Relaxed crystal structures

NbS (P63/mmc), relaxed in r2SCAN:
{"group": "P6_3/mmc", "cell": {"a": 3.299, "c": 6.624}, "sites": [["Nb", "2a", 0, 0, 0], ["S", "2c", "1/3", "2/3", 0.25]]}

Ta2Nb3S2 (I4/mmm), relaxed in r2SCAN:
{"group": "I4/mmm", "cell": {"a": 3.315, "c": 22.194}, "sites": [["Nb", "2a", 0, 0, 0], ["Ta", "4e", 0, 0, 0.4272], ["Nb", "4e", 0, 0, 0.1523], ["S", "4e", 0, 0, 0.3053]]}

Nb9S (Amm2), relaxed in r2SCAN:
{"group": "Amm2", "cell": {"a": 3.308, "b": 3.298, "c": 32.311}, "sites": [["Nb", "2a", 0, 0, 0], ["Nb", "2b", 0.5, 0, 0.5519], ["Nb", "2a", 0, 0, 0.1013], ["Nb", "2b", 0.5, 0, 0.6539], ["Nb", "2a", 0, 0, 0.2043], ["Nb", "2b", 0.5, 0, 0.7557], ["Nb", "2a", 0, 0, 0.3074], ["Nb", "2b", 0.5, 0, 0.8568], ["Nb", "2a", 0, 0, 0.411], ["S", "2b", 0.5, 0, 0.9414]]}

Ti2Nb7S (Amm2), relaxed in r2SCAN:
{"group": "Amm2", "cell": {"a": 3.271, "b": 3.316, "c": 32.011}, "sites": [["Ti", "2a", 0, 0, 0], ["Nb", "2b", 0.5, 0, 0.5522], ["Nb", "2a", 0, 0, 0.1012], ["Nb", "2b", 0.5, 0, 0.6539], ["Nb", "2a", 0, 0, 0.2053], ["Nb", "2b", 0.5, 0, 0.7569], ["Nb", "2a", 0, 0, 0.3095], ["Nb", "2b", 0.5, 0, 0.8587], ["Ti", "2a", 0, 0, 0.4116], ["S", "2b", 0.5, 0, 0.9411]]}

Nb5S (Amm2), relaxed in PBE:
{"group": "Amm2", "cell": {"a": 3.325, "b": 3.293, "c": 19.11}, "sites": [["Nb", "2a", 0, 0, 0], ["Nb", "2b", 0.5, 0, 0.5897], ["Nb", "2a", 0, 0, 0.1737], ["Nb", "2b", 0.5, 0, 0.7592], ["Nb", "2a", 0, 0, 0.3515], ["S", "2b", 0.5, 0, 0.9023]]}

Nb9S (P4/mmm), no spin, relaxed in r2SCAN:
{"group": "P4/mmm", "cell": {"a": 3.341, "c": 15.621}, "sites": [["S", "1a", 0, 0, 0], ["Nb", "2h", 0.5, 0.5, 0.0888], ["Nb", "2g", 0, 0, 0.1872], ["Nb", "2h", 0.5, 0.5, 0.2897], ["Nb", "2g", 0, 0, 0.395], ["Nb", "1d", 0.5, 0.5, 0.5]]}

Nb5V4S (Amm2), relaxed in r2SCAN:
{"group": "Amm2", "cell": {"a": 3.214, "b": 3.186, "c": 31.181}, "sites": [["Nb", "2a", 0, 0, 0], ["V", "2b", 0.5, 0, 0.5514], ["Nb", "2a", 0, 0, 0.1001], ["V", "2b", 0.5, 0, 0.6527], ["Nb", "2a", 0, 0, 0.2025], ["V", "2b", 0.5, 0, 0.7532], ["Nb", "2a", 0, 0, 0.3044], ["V", "2b", 0.5, 0, 0.8524], ["Nb", "2a", 0, 0, 0.4051], ["S", "2b", 0.5, 0, 0.9379]]}

Nb8S (Amm2), relaxed in r2SCAN:
{"group": "Amm2", "cell": {"a": 3.297, "b": 3.31, "c": 29.001}, "sites": [["Nb", "2a", 0, 0, 0], ["Nb", "2b", 0.5, 0, 0.5578], ["Nb", "2a", 0, 0, 0.1131], ["Nb", "2b", 0.5, 0, 0.671], ["Nb", "2a", 0, 0, 0.2281], ["Nb", "2b", 0.5, 0, 0.7853], ["Nb", "2a", 0, 0, 0.3407], ["Nb", "2b", 0.5, 0, 0.9009], ["S", "2a", 0, 0, 0.4349]]}
